Relaxed structures: Pm-3m Sr3SnO(110) on R3m BaTiO3(11-20)

2 cells of Sr3SnO(110) on 3 of BaTiO3(11-20), with [1-10] along [0001]; the film is strained by −4.3% and −4.6% in the plane and +2.4% along its normal. The learned potential PET-MAD placed the film on the substrate, for up to three pairs of terminations. DFT then relaxed up to 6 Å on each side of the interface, with the rest of the substrate held and the rest of the film rigid, and the same atoms of each slab alone.

The interface (21 Ba, 71 O, 8 Sn, 24 Sr and 21 Ti atoms), relaxed in r2SCAN+rVV10:
145
Lattice="4.0169 5.6645 0 -7.9878 5.6645 0 0 0 50.4" pbc="T T F"
O -2.026 4.232 7.676
O 1.975 4.232 7.676
O -2.011 9.896 7.676
Ba -4.006 5.642 8.708
Ba -0.004 5.642 8.708
Ba 3.998 5.642 8.708
O -0.041 2.667 8.851
Ti -1.997 3.031 8.931
Ti 2.004 3.031 8.931
O -4.027 8.331 8.851
O -0.026 8.331 8.851
Ti -1.982 8.695 8.931
O -6.03 6.909 10.192
O -2.029 6.909 10.192
O 1.973 6.909 10.192
O -2.031 4.158 10.343
O 1.97 4.158 10.343
O -2.016 9.822 10.343
Ti -5.93 5.744 11.65
Ti -1.928 5.744 11.65
Ti 2.073 5.744 11.65
Ba 0.005 2.823 11.706
O -4.062 5.613 11.653
O -0.061 5.613 11.653
O 3.941 5.613 11.653
Ba -3.982 8.488 11.706
Ba 0.02 8.488 11.706
O -2.033 4.17 13.106
O 1.969 4.17 13.106
O -6.026 7.002 13.071
O -2.025 7.002 13.071
O 1.977 7.002 13.071
O -2.017 9.834 13.106
O -0.06 2.771 14.502
Ti -1.955 2.886 14.502
Ti 2.047 2.886 14.502
Ba -3.989 5.661 14.502
Ba 0.013 5.661 14.502
Ba 4.014 5.661 14.502
O -4.047 8.436 14.502
O -0.045 8.436 14.502
Ti -1.939 8.551 14.502
O -2.033 4.17 15.898
O 1.969 4.17 15.898
O -6.026 7.002 15.933
O -2.025 7.002 15.933
O 1.977 7.002 15.933
O -2.017 9.834 15.898
Ba 0.005 2.829 17.329
O -4.054 5.604 17.329
O -0.053 5.604 17.329
O 3.949 5.604 17.329
Ti -5.949 5.718 17.329
Ti -1.947 5.719 17.329
Ti 2.054 5.719 17.329
Ba -3.981 8.493 17.329
Ba 0.02 8.493 17.329
O -6.026 7.002 18.725
O -2.025 7.002 18.725
O 1.977 7.002 18.725
O -2.033 4.17 18.76
O 1.969 4.17 18.76
O -2.017 9.834 18.76
O -0.06 2.771 20.156
Ti -1.955 2.886 20.156
Ti 2.047 2.886 20.156
Ba -3.989 5.661 20.156
Ba 0.013 5.661 20.156
Ba 4.014 5.661 20.156
O -4.047 8.436 20.156
O -0.045 8.436 20.156
Ti -1.939 8.551 20.156
O -2.019 4.22 21.581
O 1.993 4.225 21.592
O -2.021 7.04 21.631
O -1.996 9.867 21.642
O -5.998 7.031 21.687
O 1.985 7.06 21.654
Ba 0.012 2.796 22.911
Ti -2.015 5.64 22.887
Ti 1.972 5.69 22.941
O -0.022 5.62 23.026
Ti -5.994 5.655 22.993
Ba -3.988 8.474 22.964
Ba -0.012 8.46 22.97
O -4.008 5.602 23.053
O 3.995 5.639 23.059
O -2.02 4.205 24.386
O 1.988 4.207 24.405
O -2.042 6.967 24.489
O 1.936 6.933 24.56
O -5.956 6.961 24.601
O -2.009 9.87 24.635
O -0.034 2.706 25.681
Ti -1.922 2.921 25.663
Ti 2.011 2.932 25.683
Ba 3.965 5.692 25.711
Ba -0.031 5.529 25.84
Ba -3.957 5.576 25.825
Ti -1.966 8.275 25.752
O -0.029 8.368 25.871
O -4.045 8.498 25.934
O -2.05 3.907 27.174
O 1.822 3.895 27.228
O -2.085 7.392 27.389
Sr 0.351 8.064 28.348
Sr -4.02 9.317 28.461
Sr 0.531 3.695 29.35
Sr -2.981 6.37 29.589
O -5 8.045 30.125
Sn 2.772 6.488 30.155
O -1.115 5.164 30.321
Sn -5.259 3.911 30.476
Sr -6.2 6.705 31.737
Sr -2.116 3.771 31.951
Sr -0.152 6.543 31.957
Sr -4.246 9.373 32.006
Sr -1.157 0.959 33.808
Sr -5.169 3.833 33.812
O -3.161 2.378 33.891
O -7.183 5.216 33.891
Sn 0.833 3.781 33.964
Sn -3.152 6.636 33.956
Sr -2.162 3.801 35.699
Sr -6.156 6.633 35.699
Sr -0.154 6.633 35.699
Sr -4.147 9.466 35.699
Sn -1.188 0.945 37.516
Sn -5.181 3.777 37.516
Sr 0.855 3.827 37.562
O -1.159 5.218 37.563
Sr -3.139 6.66 37.562
O -5.153 8.05 37.563
Sr -2.233 3.705 39.307
Sr -6.227 6.538 39.307
Sr -0.165 6.619 39.557
Sr -4.159 9.451 39.557
Sn 0.803 3.752 41.122
Sn -3.191 6.584 41.122
O -3.037 2.573 41.367
O -7.031 5.405 41.367
Sr 2.726 6.466 41.637
Sr -1.268 9.298 41.637
Sr -1.874 4.213 42.767
Sr -5.868 7.045 42.767

The strained slab of Pm-3m Sr3SnO(110) alone (8 O, 8 Sn and 24 Sr atoms), relaxed in r2SCAN+rVV10:
40
Lattice="4.0169 5.6645 0 -7.9878 5.6645 0 0 0 28" pbc="T T F"
Sr 0.394 7.155 6.947
Sr -3.6 9.988 6.947
Sr 0.994 3.77 8.22
Sr -3.001 6.602 8.217
O -0.752 5.541 8.4
O -4.745 8.373 8.399
Sn -0.943 1.039 8.589
Sn -4.937 3.871 8.588
Sr -1.902 3.92 10.187
Sr -5.895 6.751 10.188
Sr 0.056 6.681 10.399
Sr -3.937 9.512 10.399
Sr -0.895 1.106 12.148
Sr -4.888 3.939 12.149
Sn 1.082 3.894 12.147
Sn -2.912 6.726 12.148
O -2.893 2.522 12.156
O -6.886 5.354 12.156
Sr -1.895 3.928 14.005
Sr -5.888 6.76 14.005
Sr 0.114 6.76 14.005
Sr -3.88 9.592 14.005
Sn -0.92 1.072 15.821
Sn -4.914 3.904 15.821
Sr 1.122 3.954 15.867
O -0.892 5.345 15.869
Sr -2.871 6.786 15.867
O -4.885 8.177 15.869
Sr -1.966 3.832 17.613
Sr -5.96 6.665 17.613
Sr 0.103 6.745 17.862
Sr -3.891 9.578 17.862
Sn 1.07 3.879 19.428
Sn -2.924 6.711 19.428
O -2.77 2.699 19.672
O -6.764 5.532 19.672
Sr -1.024 0.928 19.943
Sr -5.018 3.761 19.943
Sr -1.607 4.34 21.073
Sr -5.601 7.172 21.073
